Relaxed structures: P63/mmc Zn(0001) on Im-3m W(110)

11 cells of Zn(0001) on 9 of W(110), with [1-100] along [1-10]; the film is strained by −1.7% and −1.8% in the plane and +4.0% along its normal. The learned potential PET-MAD placed the film on the substrate, for up to three pairs of terminations. DFT then relaxed up to 6 Å on each side of the interface, with the rest of the substrate held and the rest of the film rigid, and the same atoms of each slab alone.

The interface (W54Zn55), relaxed in r2SCAN+rVV10:
109
Lattice="-3.6475 2.5792 0 -10.0307 -10.3168 0 0 0 35.84" pbc="T T F"
W -11.854 -9.024 6.532
W -9.118 -9.024 6.532
W -10.03 -6.445 6.532
W -7.294 -6.445 6.532
W -8.206 -3.866 6.532
W -5.47 -3.866 6.532
W -6.382 -1.287 6.532
W -3.647 -1.287 6.532
W -4.559 1.292 6.532
W -10.03 -10.315 8.683
W -10.941 -7.736 8.683
W -8.206 -7.736 8.683
W -9.118 -5.157 8.683
W -6.382 -5.157 8.683
W -7.294 -2.578 8.683
W -4.558 -2.578 8.683
W -5.47 0.001 8.683
W -2.734 0.001 8.683
W -9.119 -9.027 10.911
W -10.031 -6.448 10.911
W -7.295 -6.448 10.911
W -8.207 -3.869 10.911
W -5.471 -3.869 10.911
W -6.383 -1.29 10.911
W -3.648 -1.29 10.911
W -4.559 1.29 10.911
W -1.824 1.29 10.911
W -10.934 -7.745 13.14
W -8.198 -7.743 13.141
W -9.112 -5.159 13.146
W -2.739 -0.002 13.15
W -3.644 2.573 13.145
W -6.383 -5.155 13.151
W -7.301 -2.573 13.152
W -4.569 -2.573 13.151
W -5.479 0.003 13.151
W -9.105 -9.04 15.36
W -10.014 -6.457 15.362
W -7.283 -6.45 15.376
W -8.209 -3.866 15.387
W -5.485 -3.86 15.388
W -6.401 -1.277 15.385
W -3.66 -1.279 15.386
W -4.562 1.29 15.384
W -1.817 1.279 15.372
W -10.905 -7.759 17.55
W -8.177 -7.767 17.552
W -13.65 -7.745 17.585
W -9.105 -5.182 17.591
W -6.399 -5.163 17.624
W -7.337 -2.562 17.603
W -4.605 -2.545 17.583
W -5.5 0.034 17.602
W -2.734 0.014 17.619
Zn -10.916 -9.23 19.844
Zn -9.445 -7.022 19.786
Zn -12.04 -6.821 19.784
Zn -3.473 -3.36 19.832
Zn -10.445 -4.703 19.85
Zn -6.078 -3.106 19.875
Zn -4.59 -0.987 19.88
Zn -3.341 1.254 19.945
Zn -7.772 -5.029 19.956
Zn -8.733 -2.787 19.965
Zn -2.13 -1.165 19.964
Zn -8.105 -8.001 22.109
Zn -10.676 -7.767 22.106
Zn -13.23 -7.539 22.162
Zn -6.563 -5.924 22.206
Zn -9.169 -5.673 22.169
Zn -5.023 -3.833 22.223
Zn -7.605 -3.588 22.223
Zn -3.547 -1.742 22.226
Zn -6.103 -1.502 22.225
Zn -2.096 0.409 22.203
Zn -4.642 0.613 22.224
Zn -10.759 -9.29 24.518
Zn -9.267 -7.179 24.518
Zn -11.836 -6.945 24.518
Zn -5.205 -5.304 24.518
Zn -7.774 -5.069 24.518
Zn -10.344 -4.835 24.518
Zn -3.712 -3.193 24.518
Zn -6.282 -2.959 24.518
Zn -2.22 -1.083 24.518
Zn -4.79 -0.849 24.518
Zn -3.298 1.262 24.518
Zn -8.06 -8.035 26.896
Zn -10.63 -7.8 26.896
Zn -13.199 -7.566 26.896
Zn -6.568 -5.925 26.896
Zn -9.137 -5.69 26.896
Zn -5.075 -3.814 26.896
Zn -7.645 -3.58 26.896
Zn -3.583 -1.704 26.896
Zn -6.153 -1.47 26.896
Zn -2.091 0.406 26.896
Zn -4.661 0.641 26.896
Zn -10.781 -9.283 29.347
Zn -9.289 -7.173 29.347
Zn -11.858 -6.938 29.347
Zn -5.227 -5.297 29.347
Zn -7.796 -5.062 29.347
Zn -10.366 -4.828 29.347
Zn -3.734 -3.187 29.347
Zn -6.304 -2.952 29.347
Zn -2.242 -1.077 29.347
Zn -4.812 -0.842 29.347
Zn -3.32 1.268 29.347

The strained slab of P63/mmc Zn(0001) alone (Zn55), relaxed in r2SCAN+rVV10:
55
Lattice="-3.6475 2.5792 0 -10.0307 -10.3168 0 0 0 23.04" pbc="T T F"
Zn -10.778 -9.281 6.708
Zn -9.285 -7.171 6.703
Zn -11.855 -6.937 6.706
Zn -5.22 -5.295 6.703
Zn -7.792 -5.062 6.707
Zn -10.362 -4.825 6.701
Zn -3.732 -3.182 6.707
Zn -6.301 -2.948 6.71
Zn -2.24 -1.073 6.704
Zn -4.809 -0.838 6.699
Zn -3.317 1.271 6.709
Zn -8.057 -8.034 9.146
Zn -10.627 -7.798 9.147
Zn -13.198 -7.564 9.143
Zn -6.566 -5.923 9.147
Zn -9.134 -5.689 9.136
Zn -5.074 -3.814 9.147
Zn -7.645 -3.577 9.146
Zn -3.582 -1.7 9.145
Zn -6.151 -1.468 9.143
Zn -2.091 0.408 9.145
Zn -4.661 0.643 9.148
Zn -10.761 -9.287 11.512
Zn -9.269 -7.177 11.512
Zn -11.839 -6.942 11.512
Zn -5.207 -5.301 11.512
Zn -7.777 -5.067 11.512
Zn -10.347 -4.832 11.512
Zn -3.715 -3.191 11.512
Zn -6.284 -2.956 11.512
Zn -2.222 -1.081 11.512
Zn -4.792 -0.846 11.512
Zn -3.3 1.264 11.512
Zn -8.062 -8.032 13.89
Zn -10.632 -7.798 13.89
Zn -13.202 -7.563 13.89
Zn -6.57 -5.922 13.89
Zn -9.14 -5.688 13.89
Zn -5.078 -3.812 13.89
Zn -7.648 -3.577 13.89
Zn -3.585 -1.702 13.89
Zn -6.155 -1.467 13.89
Zn -2.093 0.409 13.89
Zn -4.663 0.643 13.89
Zn -10.783 -9.28 16.341
Zn -9.291 -7.17 16.341
Zn -11.861 -6.936 16.341
Zn -5.229 -5.295 16.341
Zn -7.799 -5.06 16.341
Zn -10.369 -4.825 16.341
Zn -3.737 -3.184 16.341
Zn -6.307 -2.95 16.341
Zn -2.244 -1.074 16.341
Zn -4.814 -0.839 16.341
Zn -3.322 1.271 16.341
